Relaxed surfaces of Hf3N2 (R-3m)

Miller indices refer to the conventional cell with roughly a = 3.2 Å, c = 23.3 Å. A slab's termination, or an adsorbate's site, needn't be the most stable one. Unless it was free, the lattice is the bulk crystal's, which may come from another functional.

A (01-15) slab (12 Hf and 8 N atoms), relaxed in RPBE:
20
Lattice="3.2452 0 0 1.6226 9.139 0 0 0 22.7387" pbc="T T F"
N 3.246 4.995 7.567
Hf 1.624 6.515 7.581
N 3.246 1.788 7.836
Hf 1.623 3.418 7.889
Hf 1.623 0.272 8.056
Hf 3.246 5.179 9.946
N 1.623 3.548 10.042
Hf 3.245 1.957 10.219
N 1.622 0.353 10.257
Hf 1.622 7.832 10.405
Hf 1.623 3.741 12.334
Hf 1.622 0.476 12.52
N 3.245 2.081 12.482
N 1.622 8.025 12.697
Hf 3.245 6.393 12.792
Hf 3.245 2.162 14.683
Hf 1.622 8.154 14.849
N 1.622 0.646 14.902
Hf 1.622 5.057 15.157
N 3.245 6.577 15.171

A (01-15) slab with CO added as an adsorbate (1 C, 24 Hf, 16 N and 1 O atoms), relaxed in RPBE with the first 20 atoms held:
42
Lattice="6.4903 0 0 1.6226 9.139 0 0 0 22.7387" pbc="T T F"
N 3.246 4.995 6.317
N 6.491 4.995 6.317
Hf 1.624 6.515 6.331
Hf 4.869 6.515 6.331
N 3.246 1.788 6.586
N 6.491 1.788 6.586
Hf 1.623 3.418 6.639
Hf 4.868 3.418 6.639
Hf 1.623 0.272 6.806
Hf 4.868 0.272 6.806
Hf 3.246 5.179 8.696
Hf 6.491 5.179 8.696
N 1.623 3.548 8.792
N 4.868 3.548 8.792
N 1.622 0.353 9.007
N 4.868 0.353 9.007
Hf 3.245 1.957 8.969
Hf 6.49 1.957 8.969
Hf 1.622 7.832 9.155
Hf 4.867 7.832 9.155
Hf 1.627 3.73 11.103
Hf 4.867 3.721 11.088
N 3.249 2.086 11.238
Hf 1.631 0.496 11.278
Hf 4.865 0.487 11.267
N 6.49 2.092 11.251
Hf 3.231 6.39 11.525
N 1.615 8.024 11.463
N 4.865 8.023 11.469
Hf 6.479 6.381 11.552
Hf 6.522 2.206 13.421
Hf 3.26 2.225 13.508
N 1.605 0.61 13.59
N 4.871 0.654 13.607
Hf 1.611 8.172 13.588
Hf 4.866 8.158 13.592
N 3.228 6.671 13.828
N 6.488 6.638 13.936
Hf 1.625 5.046 13.992
Hf 4.756 5.034 14.049
C 3.303 3.868 15.009
O 2.15 3.134 15.221

A (01-15) slab with CO added as an adsorbate (1 C, 24 Hf, 16 N and 1 O atoms), relaxed in RPBE with the first 20 atoms held:
42
Lattice="6.4903 0 0 1.6226 9.139 0 0 0 22.7387" pbc="T T F"
N 3.246 4.995 6.317
N 6.491 4.995 6.317
Hf 1.624 6.515 6.331
Hf 4.869 6.515 6.331
N 3.246 1.788 6.586
N 6.491 1.788 6.586
Hf 1.623 3.418 6.639
Hf 4.868 3.418 6.639
Hf 1.623 0.272 6.806
Hf 4.868 0.272 6.806
Hf 3.246 5.179 8.696
Hf 6.491 5.179 8.696
N 1.623 3.548 8.792
N 4.868 3.548 8.792
N 1.622 0.353 9.007
N 4.868 0.353 9.007
Hf 3.245 1.957 8.969
Hf 6.49 1.957 8.969
Hf 1.622 7.832 9.155
Hf 4.867 7.832 9.155
Hf 1.624 3.726 11.05
Hf 4.873 3.729 11.12
Hf 1.614 0.488 11.262
Hf 4.881 0.506 11.276
N 3.254 2.074 11.263
N 6.495 2.09 11.279
N 1.613 8.033 11.434
N 4.853 8.035 11.442
Hf 3.216 6.382 11.53
Hf 6.467 6.389 11.534
N 1.622 0.532 13.519
Hf 3.255 2.178 13.487
Hf 6.622 2.225 13.55
N 4.85 0.621 13.649
Hf 1.591 8.179 13.57
Hf 4.853 8.159 13.574
Hf 4.748 5.1 13.945
Hf 1.55 5.158 13.905
N 3.221 6.646 13.888
N 6.405 6.599 13.956
C 1.63 3.158 14.772
O 2.914 3.78 15.031

A (01-15) slab with H added as an adsorbate (1 H, 24 Hf and 16 N atoms), relaxed in RPBE with the first 20 atoms held:
41
Lattice="6.4903 0 0 1.6226 9.139 0 0 0 22.7387" pbc="T T F"
N 3.246 4.995 6.317
N 6.491 4.995 6.317
Hf 1.624 6.515 6.331
Hf 4.869 6.515 6.331
N 3.246 1.788 6.586
N 6.491 1.788 6.586
Hf 1.623 3.418 6.639
Hf 4.868 3.418 6.639
Hf 1.623 0.272 6.806
Hf 4.868 0.272 6.806
Hf 3.246 5.179 8.696
Hf 6.491 5.179 8.696
N 1.623 3.548 8.792
N 4.868 3.548 8.792
N 1.622 0.353 9.007
N 4.868 0.353 9.007
Hf 3.245 1.957 8.969
Hf 6.49 1.957 8.969
Hf 1.622 7.832 9.155
Hf 4.867 7.832 9.155
Hf 1.618 3.744 11.076
Hf 4.87 3.745 11.078
N 6.491 2.083 11.236
Hf 1.62 0.476 11.266
Hf 4.87 0.478 11.266
N 3.244 2.075 11.253
N 1.622 8.025 11.446
N 4.868 8.028 11.45
Hf 3.248 6.389 11.549
Hf 6.492 6.395 11.545
Hf 3.244 2.199 13.429
Hf 6.489 2.158 13.424
N 1.631 0.653 13.638
N 4.859 0.654 13.641
Hf 1.62 8.15 13.594
Hf 4.87 8.159 13.599
Hf 1.616 5.058 13.908
Hf 4.875 5.061 13.91
N 3.243 6.589 13.921
N 6.49 6.584 13.913
H 3.246 3.896 14.647

A (01-15) slab with N added as an adsorbate (24 Hf and 17 N atoms), relaxed in RPBE with the first 20 atoms held:
41
Lattice="6.4903 0 0 1.6226 9.139 0 0 0 22.7387" pbc="T T F"
N 3.246 4.995 6.317
N 6.491 4.995 6.317
Hf 1.624 6.515 6.331
Hf 4.869 6.515 6.331
N 3.246 1.788 6.586
N 6.491 1.788 6.586
Hf 1.623 3.418 6.639
Hf 4.868 3.418 6.639
Hf 1.623 0.272 6.806
Hf 4.868 0.272 6.806
Hf 3.246 5.179 8.696
Hf 6.491 5.179 8.696
N 1.623 3.548 8.792
N 4.868 3.548 8.792
N 1.622 0.353 9.007
N 4.868 0.353 9.007
Hf 3.245 1.957 8.969
Hf 6.49 1.957 8.969
Hf 1.622 7.832 9.155
Hf 4.867 7.832 9.155
Hf 1.625 3.732 11.093
Hf 4.861 3.74 11.099
N 3.245 2.078 11.234
N 6.49 2.09 11.227
Hf 1.633 0.478 11.273
Hf 4.858 0.485 11.269
Hf 3.246 6.39 11.545
N 1.617 8.023 11.468
N 4.874 8.027 11.477
Hf 6.49 6.391 11.562
Hf 6.492 2.17 13.384
Hf 3.244 2.265 13.527
N 1.619 0.646 13.626
N 4.875 0.646 13.621
Hf 1.616 8.161 13.6
Hf 4.876 8.17 13.61
N 6.49 6.646 13.945
N 3.247 6.657 13.851
Hf 1.679 5.013 14.001
Hf 4.814 5.012 14.005
N 3.244 3.866 14.786

A (01-15) slab (12 Hf and 8 N atoms), relaxed in r2SCAN:
20
Lattice="3.2091 0 0 1.6045 9.0481 0 0 0 22.651" pbc="T T F"
N 3.209 4.957 7.578
Hf 1.606 6.475 7.577
N 3.21 1.793 7.849
Hf 1.605 3.402 7.877
Hf 1.605 0.273 8.041
Hf 3.21 5.149 9.925
N 1.605 3.524 9.998
N 1.605 0.373 10.223
Hf 3.209 1.954 10.189
Hf 1.604 7.772 10.368
Hf 1.605 3.722 12.283
N 3.209 2.074 12.428
Hf 1.604 0.493 12.462
Hf 3.208 6.346 12.726
N 1.604 7.97 12.653
Hf 3.208 2.173 14.61
N 1.604 0.653 14.802
Hf 1.604 8.092 14.774
Hf 1.604 5.019 15.074
N 3.209 6.537 15.073

A (01-15) slab with CO added as an adsorbate (1 C, 24 Hf, 16 N and 1 O atoms), relaxed in r2SCAN with the first 20 atoms held:
42
Lattice="6.4182 0 0 1.6045 9.0481 0 0 0 22.651" pbc="T T F"
N 3.209 4.957 6.328
N 6.418 4.957 6.328
Hf 1.606 6.475 6.327
Hf 4.815 6.475 6.327
N 3.21 1.793 6.599
N 6.419 1.793 6.599
Hf 1.605 3.402 6.627
Hf 4.814 3.402 6.627
Hf 1.605 0.273 6.791
Hf 4.814 0.273 6.791
N 1.605 3.524 8.748
N 4.814 3.524 8.748
Hf 3.21 5.149 8.675
Hf 6.419 5.149 8.675
Hf 3.209 1.954 8.939
Hf 6.418 1.954 8.939
N 1.605 0.373 8.973
N 4.814 0.373 8.973
Hf 1.604 7.772 9.118
Hf 4.813 7.772 9.118
Hf 1.609 3.709 11.044
Hf 4.82 3.707 11.047
Hf 1.608 0.513 11.222
Hf 4.815 0.509 11.214
N 3.219 2.077 11.173
N 6.417 2.087 11.206
N 1.594 7.974 11.417
N 4.809 7.971 11.424
Hf 3.189 6.341 11.464
Hf 6.402 6.335 11.486
Hf 3.227 2.224 13.417
Hf 6.491 2.243 13.379
N 1.597 0.607 13.492
N 4.822 0.662 13.503
Hf 1.587 8.117 13.515
Hf 4.808 8.092 13.52
N 3.182 6.625 13.731
N 6.399 6.605 13.842
Hf 1.57 5.021 13.889
Hf 4.663 4.986 13.979
C 3.176 3.832 14.895
O 1.986 3.094 14.988

A (01-15) slab with CO added as an adsorbate (1 C, 24 Hf, 16 N and 1 O atoms), relaxed in r2SCAN with the first 20 atoms held:
42
Lattice="6.4182 0 0 1.6045 9.0481 0 0 0 22.651" pbc="T T F"
N 3.209 4.957 6.328
N 6.418 4.957 6.328
Hf 1.606 6.475 6.327
Hf 4.815 6.475 6.327
N 3.21 1.793 6.599
N 6.419 1.793 6.599
Hf 1.605 3.402 6.627
Hf 4.814 3.402 6.627
Hf 1.605 0.273 6.791
Hf 4.814 0.273 6.791
N 1.605 3.524 8.748
N 4.814 3.524 8.748
Hf 3.21 5.149 8.675
Hf 6.419 5.149 8.675
Hf 3.209 1.954 8.939
Hf 6.418 1.954 8.939
N 1.605 0.373 8.973
N 4.814 0.373 8.973
Hf 1.604 7.772 9.118
Hf 4.813 7.772 9.118
Hf 1.608 3.706 11.002
Hf 4.82 3.713 11.07
Hf 1.596 0.506 11.205
Hf 4.827 0.525 11.223
N 3.222 2.067 11.204
N 6.42 2.083 11.22
N 1.591 7.979 11.393
N 4.798 7.982 11.4
Hf 3.177 6.336 11.465
Hf 6.389 6.342 11.473
N 1.601 0.549 13.426
Hf 3.22 2.191 13.416
N 4.792 0.628 13.546
Hf 6.574 2.242 13.478
Hf 1.568 8.121 13.5
Hf 4.795 8.097 13.505
Hf 1.527 5.118 13.818
N 3.177 6.603 13.784
Hf 4.67 5.052 13.875
N 6.328 6.555 13.858
C 1.643 3.154 14.722
O 2.934 3.807 14.89

A (01-15) slab with H added as an adsorbate (1 H, 24 Hf and 16 N atoms), relaxed in r2SCAN with the first 20 atoms held:
41
Lattice="6.4182 0 0 1.6045 9.0481 0 0 0 22.651" pbc="T T F"
N 3.209 4.957 6.328
N 6.418 4.957 6.328
Hf 1.606 6.475 6.327
Hf 4.815 6.475 6.327
N 3.21 1.793 6.599
N 6.419 1.793 6.599
Hf 1.605 3.402 6.627
Hf 4.814 3.402 6.627
Hf 1.605 0.273 6.791
Hf 4.814 0.273 6.791
N 1.605 3.524 8.748
N 4.814 3.524 8.748
Hf 3.21 5.149 8.675
Hf 6.419 5.149 8.675
Hf 3.209 1.954 8.939
Hf 6.418 1.954 8.939
N 1.605 0.373 8.973
N 4.814 0.373 8.973
Hf 1.604 7.772 9.118
Hf 4.813 7.772 9.118
Hf 1.601 3.729 11.027
Hf 4.816 3.728 11.029
Hf 1.603 0.494 11.209
Hf 4.815 0.494 11.21
N 3.208 2.069 11.196
N 6.418 2.077 11.182
N 1.605 7.97 11.402
N 4.813 7.973 11.406
Hf 3.211 6.344 11.483
Hf 6.419 6.347 11.481
Hf 3.208 2.211 13.354
Hf 6.416 2.171 13.351
N 1.612 0.661 13.538
N 4.805 0.661 13.544
Hf 1.602 8.093 13.52
Hf 4.816 8.102 13.526
Hf 1.597 5.027 13.831
Hf 4.821 5.03 13.832
N 6.418 6.549 13.817
N 3.208 6.551 13.823
H 3.21 3.885 14.56

A (01-15) slab with N added as an adsorbate (24 Hf and 17 N atoms), relaxed in r2SCAN with the first 20 atoms held:
41
Lattice="6.4182 0 0 1.6045 9.0481 0 0 0 22.651" pbc="T T F"
N 3.209 4.957 6.328
N 6.418 4.957 6.328
Hf 1.606 6.475 6.327
Hf 4.815 6.475 6.327
N 3.21 1.793 6.599
N 6.419 1.793 6.599
Hf 1.605 3.402 6.627
Hf 4.814 3.402 6.627
Hf 1.605 0.273 6.791
Hf 4.814 0.273 6.791
N 1.605 3.524 8.748
N 4.814 3.524 8.748
Hf 3.21 5.149 8.675
Hf 6.419 5.149 8.675
Hf 3.209 1.954 8.939
Hf 6.418 1.954 8.939
N 1.605 0.373 8.973
N 4.814 0.373 8.973
Hf 1.604 7.772 9.118
Hf 4.813 7.772 9.118
Hf 1.606 3.715 11.043
Hf 4.808 3.721 11.049
Hf 1.614 0.494 11.216
Hf 4.805 0.5 11.213
N 3.209 2.07 11.174
N 6.418 2.084 11.174
N 1.599 7.97 11.424
N 4.82 7.973 11.432
Hf 3.21 6.339 11.484
Hf 6.418 6.342 11.5
Hf 6.42 2.188 13.313
Hf 3.208 2.269 13.446
N 1.601 0.651 13.527
N 4.82 0.651 13.522
Hf 1.599 8.103 13.529
Hf 4.821 8.106 13.538
N 3.211 6.616 13.761
N 6.419 6.607 13.847
Hf 1.654 4.976 13.917
Hf 4.769 4.973 13.925
N 3.207 3.851 14.691
